Relaxed structures: C2/m Ni3Sn4(001) on F-43m InAs(100)

3 cells of Ni3Sn4(001) on 4 of InAs(100), with [130] along [01-1]; the film is strained by +0.4% and +0.3% in the plane and −0.2% along its normal. The learned potential PET-MAD placed the film on the substrate, for up to three pairs of terminations. DFT then relaxed up to 6 Å on each side of the interface, with the rest of the substrate held and the rest of the film rigid, and the same atoms of each slab alone.

The interface (32 As, 32 In, 27 Ni and 36 Sn atoms), relaxed in r2SCAN+rVV10:
127
Lattice="0 8.6093 0 -8.6093 0 0 0 0 51.84" pbc="T T F"
As -2.156 0.004 6.509
As -6.461 4.309 6.509
In -2.152 1.643 8.439
In -6.458 2.656 8.425
In -6.457 5.948 8.439
In -2.154 6.961 8.425
As -8.605 2.158 9.879
As -4.31 2.157 9.878
As -4.301 6.463 9.879
As -0.005 6.462 9.878
In -8.585 0.006 11.427
In -4.329 0.006 11.427
In -4.281 4.311 11.427
In -0.025 4.31 11.427
As -6.457 0 12.939
As -2.152 0 12.939
As -6.457 4.305 12.939
As -2.152 4.305 12.939
In -6.457 2.152 14.461
In -2.152 2.152 14.461
In -6.457 6.457 14.461
In -2.152 6.457 14.461
As -4.305 2.152 15.983
As 0 2.152 15.983
As -4.305 6.457 15.983
As 0 6.457 15.983
In -4.305 0 17.505
In 0 0 17.505
In -4.305 4.305 17.505
In 0 4.305 17.505
As -6.457 0 19.026
As -2.152 0 19.026
As -6.457 4.305 19.026
As -2.152 4.305 19.026
In -6.457 2.152 20.549
In -2.152 2.152 20.549
In -6.457 6.457 20.549
In -2.152 6.457 20.549
As -4.305 2.152 22.07
As 0 2.152 22.07
As -4.305 6.457 22.07
As 0 6.457 22.07
In -4.305 0 23.592
In 0 0 23.592
In -4.305 4.305 23.592
In 0 4.305 23.592
As -6.457 0 25.114
As -2.152 0 25.114
As -6.457 4.305 25.114
As -2.152 4.305 25.114
In -6.445 2.132 26.609
In -2.11 2.169 26.606
In -2.141 6.428 26.685
In -6.527 6.492 26.663
As -8.579 2.145 28.127
As -4.275 2.197 28.082
As -4.352 6.526 28.181
As -0.011 6.341 28.263
In -0.303 0.017 29.649
In -4.138 0.122 29.695
In -4.481 4.316 29.658
In -8.272 4.09 29.909
As -2.122 4.95 30.682
As -6.547 8.005 30.925
Sn -2.117 0.271 32.055
Ni -4.796 0.425 32.209
Sn -5.127 3.133 32.2
Ni -7.632 3.529 32.384
Sn -7.813 6.061 32.378
Ni -1.824 6.338 32.408
Sn -7.49 1.019 32.847
Sn -1.551 3.486 32.844
Sn -4.369 6.514 32.9
Ni -3.318 1.963 33.725
Ni -6.045 4.949 33.903
Ni -0.412 7.832 33.887
Sn -4.978 0.363 34.784
Sn -7.749 3.334 34.9
Sn -2.019 6.099 34.888
Sn -4.317 3.771 35.34
Sn -1.551 0.941 35.377
Sn -7.228 6.706 35.389
Ni -7.501 0.717 35.507
Ni -1.734 3.54 35.523
Ni -4.598 6.439 35.565
Ni -0.027 2.399 37.179
Ni -2.897 5.269 37.179
Ni -5.766 8.138 37.179
Sn -5.98 2.187 37.288
Sn -0.241 5.057 37.288
Sn -3.11 7.927 37.288
Sn -2.56 2.743 37.919
Sn -5.429 5.613 37.919
Sn -8.299 8.482 37.919
Ni -4.217 1.098 38.86
Ni -7.087 3.968 38.86
Ni -1.347 6.838 38.86
Sn -0.135 2.328 39.804
Sn -3.005 5.198 39.804
Sn -5.875 8.067 39.804
Sn -2.451 0.015 40.429
Sn -5.321 2.885 40.429
Sn -8.191 5.755 40.429
Ni -2.668 2.673 40.544
Ni -5.538 5.543 40.544
Ni -8.408 8.412 40.544
Ni -0.956 1.509 42.177
Ni -3.825 4.379 42.177
Ni -6.695 7.248 42.177
Sn -6.942 1.261 42.34
Sn -1.202 4.13 42.34
Sn -4.072 7 42.34
Sn -3.498 1.836 42.86
Sn -6.368 4.706 42.86
Sn -0.628 7.576 42.86
Ni -5.183 0.149 43.885
Ni -8.053 3.018 43.885
Ni -2.313 5.888 43.885
Sn -1.08 1.384 44.931
Sn -3.95 4.253 44.931
Sn -6.82 7.123 44.931
Ni -3.645 1.687 45.301
Ni -6.515 4.557 45.301
Ni -0.775 7.426 45.301
Sn -6.195 2.007 45.386
Sn -0.456 4.877 45.386
Sn -3.326 7.747 45.386

The strained slab of C2/m Ni3Sn4(001) alone (27 Ni and 36 Sn atoms), relaxed in r2SCAN+rVV10:
63
Lattice="0 8.6093 0 -8.6093 0 0 0 0 26.88" pbc="T T F"
Sn -2.211 0.232 6.905
Sn -5.081 3.102 6.905
Sn -7.951 5.972 6.905
Ni -4.767 0.546 7.001
Ni -7.636 3.416 7.001
Ni -1.897 6.286 7.001
Sn -7.325 0.858 7.389
Sn -1.585 3.728 7.389
Sn -4.455 6.597 7.389
Ni -3.236 2.078 8.419
Ni -6.106 4.947 8.419
Ni -0.367 7.817 8.419
Sn -4.92 0.392 9.437
Sn -7.79 3.262 9.437
Sn -2.05 6.132 9.437
Sn -1.496 0.948 9.951
Sn -4.365 3.818 9.951
Sn -7.235 6.688 9.951
Ni -7.479 0.703 10.111
Ni -1.74 3.572 10.111
Ni -4.609 6.443 10.111
Ni -0.017 2.42 11.759
Ni -2.887 5.29 11.759
Ni -5.757 8.16 11.759
Sn -5.97 2.208 11.867
Sn -0.231 5.078 11.867
Sn -3.101 7.948 11.867
Sn -2.55 2.764 12.499
Sn -5.42 5.634 12.499
Sn -8.289 8.504 12.499
Ni -4.207 1.119 13.44
Ni -7.077 3.989 13.44
Ni -1.337 6.859 13.44
Sn -0.125 2.349 14.384
Sn -2.995 5.219 14.384
Sn -5.865 8.089 14.384
Sn -2.441 0.037 15.009
Sn -5.311 2.907 15.009
Sn -8.181 5.777 15.009
Ni -2.658 2.694 15.123
Ni -5.528 5.564 15.123
Ni -8.398 8.434 15.123
Ni -0.946 1.53 16.756
Ni -3.816 4.4 16.756
Ni -6.685 7.27 16.756
Sn -6.932 1.282 16.92
Sn -1.192 4.152 16.92
Sn -4.062 7.022 16.92
Sn -3.488 1.858 17.44
Sn -6.358 4.728 17.44
Sn -0.618 7.597 17.44
Ni -5.173 0.17 18.465
Ni -8.043 3.04 18.465
Ni -2.303 5.91 18.465
Sn -1.07 1.405 19.511
Sn -3.94 4.275 19.511
Sn -6.81 7.145 19.511
Ni -3.635 1.708 19.881
Ni -6.505 4.578 19.881
Ni -0.765 7.448 19.881
Sn -6.186 2.029 19.966
Sn -0.446 4.898 19.966
Sn -3.316 7.768 19.966

The interface (32 As, 32 In, 27 Ni and 36 Sn atoms), relaxed in r2SCAN+rVV10:
127
Lattice="0 8.6093 0 -8.6093 0 0 0 0 50.4" pbc="T T F"
In -4.298 4.301 6.63
In -8.603 8.605 6.63
As -6.111 0.003 6.756
As -2.489 0.003 6.755
As -6.793 4.307 6.755
As -1.806 4.308 6.756
In -6.456 2.156 8.356
In -2.152 2.154 8.355
In -6.457 6.458 8.355
In -2.151 6.461 8.356
As 0 2.145 9.891
As -4.304 2.159 9.892
As -4.305 6.45 9.891
As 0 6.464 9.892
In -4.305 0 11.401
In 0 0 11.401
In -4.305 4.305 11.401
In 0 4.305 11.401
As -6.457 0 12.923
As -2.152 0 12.923
As -6.457 4.305 12.923
As -2.152 4.305 12.923
In -6.457 2.152 14.445
In -2.152 2.152 14.445
In -6.457 6.457 14.445
In -2.152 6.457 14.445
As -4.305 2.152 15.967
As 0 2.152 15.967
As -4.305 6.457 15.967
As 0 6.457 15.967
In -4.305 0 17.489
In 0 0 17.489
In -4.305 4.305 17.489
In 0 4.305 17.489
As -6.457 0 19.01
As -2.152 0 19.01
As -6.457 4.305 19.01
As -2.152 4.305 19.01
In -6.457 2.152 20.532
In -2.152 2.152 20.532
In -6.457 6.457 20.532
In -2.152 6.457 20.532
As -4.305 2.152 22.054
As 0 2.152 22.054
As -4.305 6.457 22.054
As 0 6.457 22.054
In -4.305 0 23.576
In 0 0 23.576
In -4.305 4.305 23.576
In 0 4.305 23.576
As -2.161 0.001 25.064
As -6.484 4.321 25.14
As -2.131 4.32 25.066
As -6.439 8.587 25.12
In -6.362 2.13 26.646
In -2.117 2.163 26.561
In -2.114 6.469 26.596
In -6.521 6.48 26.739
As -0.013 1.929 28.111
As -4.215 6.075 28.101
As -4.182 2.376 28.187
As -0.152 6.809 28.327
In -7.958 4.324 28.883
In -4.74 8.54 28.984
Ni -3.736 1.973 30.539
Sn -1.099 1.545 30.627
Sn -4.046 4.602 30.568
Sn -6.748 7.503 30.722
Ni -0.7 7.572 30.667
Ni -6.567 4.876 30.918
Sn -6.286 2.332 31.301
Sn -0.539 5.136 31.448
Sn -3.207 7.841 31.362
Ni -2.211 3.425 32.122
Ni -7.899 0.646 32.253
Ni -5.005 6.306 32.324
Sn -3.849 1.755 33.149
Sn -0.899 7.57 33.272
Sn -6.663 4.658 33.37
Sn -0.423 2.375 33.785
Sn -3.244 5.192 33.809
Sn -6.13 8.097 33.795
Ni -6.377 2.089 33.981
Ni -0.649 4.979 34.019
Ni -3.489 7.857 33.967
Ni -4.66 0.952 35.611
Ni -7.529 3.822 35.611
Ni -1.79 6.691 35.611
Sn -2.004 0.74 35.719
Sn -4.873 3.61 35.719
Sn -7.743 6.48 35.719
Sn -7.192 1.296 36.351
Sn -1.453 4.166 36.351
Sn -4.322 7.035 36.351
Ni -3.11 2.521 37.292
Ni -5.98 5.391 37.292
Ni -0.24 8.261 37.292
Sn -4.768 0.881 38.236
Sn -7.638 3.751 38.236
Sn -1.898 6.62 38.236
Sn -1.344 1.438 38.861
Sn -4.214 4.308 38.861
Sn -7.084 7.178 38.861
Ni -7.301 1.226 38.976
Ni -1.561 4.096 38.976
Ni -4.431 6.966 38.976
Ni -5.588 0.062 40.608
Ni -8.458 2.932 40.608
Ni -2.719 5.801 40.608
Sn -5.835 2.683 40.772
Sn -0.095 5.553 40.772
Sn -2.965 8.423 40.772
Sn -8.131 0.39 41.292
Sn -2.391 3.259 41.292
Sn -5.261 6.129 41.292
Ni -4.076 1.572 42.317
Ni -6.946 4.441 42.317
Ni -1.206 7.311 42.317
Sn -8.583 2.807 43.363
Sn -2.843 5.676 43.363
Sn -5.713 8.546 43.363
Ni -8.278 0.24 43.733
Ni -2.538 3.11 43.733
Ni -5.408 5.979 43.733
Sn -2.219 0.56 43.818
Sn -5.089 3.43 43.818
Sn -7.958 6.3 43.818
